Relaxed crystal structures

V2OSe2 (I4/mmm), relaxed in r2SCAN:
{"group": "I4/mmm", "cell": {"a": 3.917, "c": 12.522}, "sites": [["V", "4c", 0, 0.5, 0], ["O", "2b", 0, 0, 0.5], ["Se", "4e", 0, 0, 0.1364]]}

V4SeS3 (P-6m2), relaxed in r2SCAN:
{"group": "P-6m2", "cell": {"a": 3.586, "c": 11.791}, "sites": [["Se", "1c", "1/3", "2/3", 0], ["V", "2g", 0, 0, 0.1351], ["S", "2i", "2/3", "1/3", 0.2555], ["V", "2g", 0, 0, 0.3778], ["S", "1d", "1/3", "2/3", 0.5]]}

V4SeS3 (P63/mmc), relaxed in r2SCAN:
{"group": "P6_3/mmc", "cell": {"a": 7.191, "c": 5.889}, "sites": [["V", "2a", 0, 0, 0], ["V", "6g", 0.5, 0, 0], ["S", "6h", 0.1665, 0.333, 0.25], ["Se", "2d", "1/3", "2/3", 0.75]]}

CsVSe2 (P-1), relaxed in r2SCAN:
{"group": "P-1", "cell": {"a": 6.04, "b": 7.448, "c": 7.557, "alpha": 117.81, "beta": 102.97, "gamma": 99.82}, "sites": [["Cs", "2i", 0.2431, 0.1568, 0.3607], ["V", "2i", 0.2441, 0.5024, 0.9981], ["Se", "2i", 0.109, 0.6026, 0.2974], ["Se", "2i", 0.4174, 0.2221, 0.9302]]}

VSe (P63/mmc), relaxed in HSE06:
{"group": "P6_3/mmc", "cell": {"a": 3.772, "c": 6.076}, "sites": [["V", "2a", 0, 0, 0], ["Se", "2c", "1/3", "2/3", 0.25]]}

V4SeS3 (Pmm2), relaxed in r2SCAN:
{"group": "Pmm2", "cell": {"a": 3.542, "b": 5.906, "c": 6.254}, "sites": [["V", "2g", 0, 0.2536, 0.995], ["V", "2h", 0.5, 0.2597, 0.5097], ["Se", "1a", 0, 0, 0.3336], ["S", "1c", 0.5, 0, 0.8304], ["S", "1b", 0, 0.5, 0.6748], ["S", "1d", 0.5, 0.5, 0.1699]]}

V4SeS3 (Cmcm), relaxed in r2SCAN:
{"group": "Cmcm", "cell": {"a": 7.167, "b": 12.365, "c": 5.902}, "sites": [["V", "8e", 0.2677, 0, 0], ["V", "8f", 0, 0.2483, 0.0058], ["Se", "4c", 0, 0.9214, 0.25], ["S", "4c", 0, 0.413, 0.25], ["S", "8g", 0.2574, 0.1674, 0.25]]}
